Trigonal SbAlTe3 from first principles

SbAlTe3 was derived from SbAlSe3 (P3m1; itself a randomly generated crystal) by replacing Se by Te.

Method
VASP relaxed the cell in PBE+D3(BJ), with PBE PAW potentials (Al, Sb, Te), a 370 eV cutoff, Gaussian smearing of 0.02 eV. A copy was also relaxed with the machine-learned potential PET-MAD-S 1.6+D3(BJ) and r2SCAN+D3(BJ) (GPAW).

Computing times, on virtual CPUs of a shared server
Method | k-points | One run
PBE+D3(BJ) (VASP) | 6×6×2 | not given
r2SCAN+D3(BJ) (GPAW) | 6×6×2 | 83 s on 2 CPUs
PET-MAD-S 1.6+D3(BJ) | n/a | under 1 s on 1 CPU
One run is the wall time to compute the 5-atom cell from scratch, at fixed geometry with those k-points, plus any analysis of its bands, orbitals and charges, which differs between methods.

Spin-orbit coupling is left out of the properties listed below, though the crystal holds Te.

Structure
The crystal is trigonal (P3m1). Its primitive cell in JSON:
{"lattice_angstrom": [[2.1023, -3.6414, 0.0], [-4.2047, 0.0, 0.0], [0.0, 0.0, -10.5067]], "species": ["Al", "Te", "Te", "Te", "Sb"], "fractional": [[0.3333, 0.6667, 0.3967], [0.3333, 0.6667, 0.6398], [0.0, 0.0, 0.9894], [0.6667, 0.3333, 0.2841], [0.6667, 0.3333, 0.8224]]}

Stability
At 0 K, PBE+D3(BJ) finds a vibration that is very soft or unstable, though PBE+D3(BJ) in the program GPAW finds no imaginary vibration at the zone centre.

Properties
Property | Method and value
Band gap (eV) | PBE+D3(BJ) gives 0.41, r2SCAN+D3(BJ) gives 0.77
Formation energy (eV/atom) | PBE+D3(BJ) gives −0.175, PET-MAD-S 1.6+D3(BJ) gives −0.293, r2SCAN+D3(BJ) gives −0.266
Volume per atom (Å³) | PBE+D3(BJ) gives 32.17, PET-MAD-S 1.6+D3(BJ) gives 32.99, r2SCAN+D3(BJ) gives 33.00
Bulk modulus (GPa) | PBE+D3(BJ) gives 30, PET-MAD-S 1.6+D3(BJ) gives 26

In PBE+D3(BJ) the gap is indirect; the valence edge is mainly Te p; the conduction edge is mainly Al s, Te p and Te s.